Relaxed structures: R-3m GeSb2Te4(0001) on P42/mnm GeO2(100)

4 cells of GeSb2Te4(0001) on 5 of GeO2(100), with [1-210] along [010]; the film is strained by +3.3% and −2.6% in the plane and −0.2% along its normal. The learned potential PET-MAD placed the film on the substrate, for up to three pairs of terminations. DFT then relaxed up to 6 Å on each side of the interface, with the rest of the substrate held and the rest of the film rigid, and the same atoms of each slab alone.

The interface (48 Ge, 80 O, 16 Sb and 32 Te atoms), relaxed in r2SCAN+rVV10:
176
Lattice="0 4.3996 0 -14.3764 0 0 0 0 60.48" pbc="T T F"
O -11.502 1.603 7.833
O -8.627 1.603 7.833
O -5.751 1.603 7.833
O -2.876 1.603 7.833
O -0.001 1.603 7.833
Ge -12.94 2.125 8.805
Ge -10.064 2.125 8.805
Ge -7.189 2.125 8.805
Ge -4.314 2.125 8.805
Ge -1.438 2.125 8.805
O -11.501 3.203 9.576
O -8.626 3.203 9.576
O -5.75 3.203 9.576
O -2.875 3.203 9.576
O 0 3.203 9.576
O -12.939 0.923 10.19
O -10.064 0.923 10.19
O -7.188 0.923 10.19
O -4.313 0.923 10.19
O -1.438 0.923 10.19
Ge -11.501 0.002 11.004
Ge -8.626 0.002 11.004
Ge -5.75 0.002 11.004
Ge -2.875 0.002 11.004
Ge 0 0.002 11.004
O -12.938 3.545 11.848
O -10.063 3.545 11.848
O -7.188 3.545 11.848
O -4.312 3.545 11.848
O -1.437 3.545 11.848
O -11.501 1.345 12.356
O -8.626 1.345 12.356
O -5.751 1.345 12.356
O -2.875 1.345 12.356
O 0 1.345 12.356
Ge -12.939 2.2 13.207
Ge -10.063 2.2 13.207
Ge -7.188 2.2 13.207
Ge -4.313 2.2 13.207
Ge -1.438 2.2 13.207
O -11.501 3.055 14.062
O -8.626 3.055 14.062
O -5.75 3.055 14.062
O -2.875 3.055 14.062
O 0 3.055 14.062
O -12.939 0.856 14.551
O -10.063 0.856 14.551
O -7.188 0.856 14.551
O -4.313 0.856 14.551
O -1.438 0.856 14.551
Ge -11.501 0 15.406
Ge -8.626 0 15.406
Ge -5.75 0 15.406
Ge -2.875 0 15.406
Ge 0 0 15.406
O -12.939 3.544 16.262
O -10.063 3.544 16.262
O -7.188 3.544 16.262
O -4.313 3.544 16.262
O -1.438 3.544 16.262
O -11.501 1.344 16.751
O -8.626 1.344 16.751
O -5.75 1.344 16.751
O -2.875 1.344 16.751
O 0 1.344 16.751
Ge -12.939 2.2 17.606
Ge -10.063 2.2 17.606
Ge -7.188 2.2 17.606
Ge -4.313 2.2 17.606
Ge -1.438 2.2 17.606
O -11.501 3.055 18.462
O -8.626 3.055 18.462
O -5.75 3.055 18.462
O -2.875 3.055 18.462
O 0 3.055 18.462
O -12.939 0.856 18.95
O -10.063 0.856 18.95
O -7.188 0.856 18.95
O -4.313 0.856 18.95
O -1.438 0.856 18.95
Ge -11.501 0 19.806
Ge -8.626 0 19.806
Ge -5.75 0 19.806
Ge -2.875 0 19.806
Ge 0 0 19.806
O -12.939 3.546 20.661
O -10.064 3.545 20.661
O -7.189 3.541 20.654
O -4.313 3.539 20.653
O -1.437 3.542 20.654
O -14.372 1.339 21.169
O -11.501 1.338 21.17
O -8.63 1.341 21.166
O -5.75 1.341 21.162
O -2.875 1.339 21.163
Ge -12.937 2.203 22.012
Ge -10.065 2.202 22.013
Ge -7.191 2.201 22.003
Ge -4.312 2.201 22.003
Ge -1.435 2.201 22.002
O -11.501 3.122 22.83
O -8.625 3.119 22.827
O -5.753 3.116 22.818
O -2.872 3.118 22.817
O -0.002 3.119 22.827
O -12.938 0.998 23.441
O -10.062 1 23.444
O -7.182 1 23.433
O -4.308 1.002 23.436
O -1.434 0.997 23.428
Ge -11.501 4.323 24.211
Ge -8.62 4.326 24.206
Ge -5.748 4.321 24.192
Ge -2.869 4.321 24.193
Ge -0.001 4.324 24.208
O -4.309 3.753 25.139
O -12.942 3.786 25.181
O -10.056 3.792 25.181
O -7.178 3.803 25.185
O -1.44 3.8 25.187
Te -7.901 2.134 28.133
Te -0.698 2.127 28.129
Te -11.479 4.369 28.181
Te -4.283 4.38 28.223
Sb -13.909 4.375 29.825
Sb -6.737 4.377 29.841
Sb -10.316 2.128 29.868
Sb -3.119 2.132 29.898
Te -12.793 2.128 31.862
Te -5.606 2.132 31.852
Te -9.203 4.357 31.872
Te -2.005 4.362 31.89
Ge -8.056 2.147 33.548
Ge -0.868 2.147 33.548
Ge -11.65 4.347 33.548
Ge -4.462 4.347 33.548
Te -10.463 2.143 35.234
Te -3.275 2.143 35.234
Te -14.058 4.343 35.234
Te -6.869 4.343 35.234
Sb -12.879 2.145 37.239
Sb -5.691 2.145 37.239
Sb -9.285 4.345 37.239
Sb -2.097 4.345 37.239
Te -8.114 2.142 38.928
Te -0.925 2.142 38.928
Te -11.707 4.342 38.928
Te -4.519 4.342 38.928
Te -10.385 2.142 41.887
Te -3.197 2.142 41.887
Te -13.979 4.342 41.887
Te -6.791 4.342 41.887
Sb -12.814 2.15 43.58
Sb -5.626 2.15 43.58
Sb -9.22 4.349 43.58
Sb -2.032 4.349 43.58
Te -8.036 2.142 45.586
Te -0.848 2.142 45.586
Te -11.63 4.341 45.586
Te -4.442 4.341 45.586
Ge -10.452 2.147 47.273
Ge -3.264 2.147 47.273
Ge -14.046 4.347 47.273
Ge -6.858 4.347 47.273
Te -12.92 2.144 48.924
Te -5.731 2.144 48.924
Te -9.325 4.344 48.924
Te -2.137 4.344 48.924
Sb -8.18 2.149 50.932
Sb -0.992 2.149 50.932
Sb -11.774 4.348 50.932
Sb -4.586 4.348 50.932
Te -10.628 2.141 52.621
Te -3.44 2.141 52.621
Te -14.222 4.341 52.621
Te -7.034 4.341 52.621

The strained slab of R-3m GeSb2Te4(0001) alone (8 Ge, 16 Sb and 32 Te atoms), relaxed in r2SCAN+rVV10:
56
Lattice="0 4.3996 0 -14.3764 0 0 0 0 38.4" pbc="T T F"
Te -7.892 2.118 6.974
Te -0.704 2.118 6.974
Te -11.486 4.317 6.974
Te -4.298 4.317 6.974
Sb -10.319 2.121 8.666
Sb -3.131 2.121 8.666
Sb -13.913 4.321 8.666
Sb -6.725 4.321 8.666
Te -12.795 2.118 10.66
Te -5.607 2.118 10.66
Te -9.201 4.317 10.66
Te -2.013 4.317 10.66
Ge -8.06 2.122 12.338
Ge -0.872 2.122 12.338
Ge -11.655 4.322 12.338
Ge -4.466 4.322 12.338
Te -10.468 2.118 14.024
Te -3.279 2.118 14.024
Te -14.062 4.318 14.024
Te -6.873 4.318 14.024
Sb -12.883 2.121 16.029
Sb -5.695 2.121 16.029
Sb -9.289 4.321 16.029
Sb -2.101 4.321 16.029
Te -8.118 2.118 17.719
Te -0.929 2.118 17.719
Te -11.712 4.317 17.719
Te -4.524 4.317 17.719
Te -10.389 2.117 20.677
Te -3.201 2.117 20.677
Te -13.983 4.317 20.677
Te -6.795 4.317 20.677
Sb -12.818 2.125 22.37
Sb -5.63 2.125 22.37
Sb -9.224 4.325 22.37
Sb -2.036 4.325 22.37
Te -8.04 2.117 24.377
Te -0.852 2.117 24.377
Te -11.634 4.317 24.377
Te -4.446 4.317 24.377
Ge -10.457 2.122 26.063
Ge -3.268 2.122 26.063
Ge -14.051 4.322 26.063
Ge -6.862 4.322 26.063
Te -12.924 2.119 27.714
Te -5.736 2.119 27.714
Te -9.33 4.319 27.714
Te -2.141 4.319 27.714
Sb -8.184 2.124 29.722
Sb -0.996 2.124 29.722
Sb -11.778 4.324 29.722
Sb -4.59 4.324 29.722
Te -10.632 2.117 31.411
Te -3.444 2.117 31.411
Te -14.226 4.316 31.411
Te -7.038 4.316 31.411
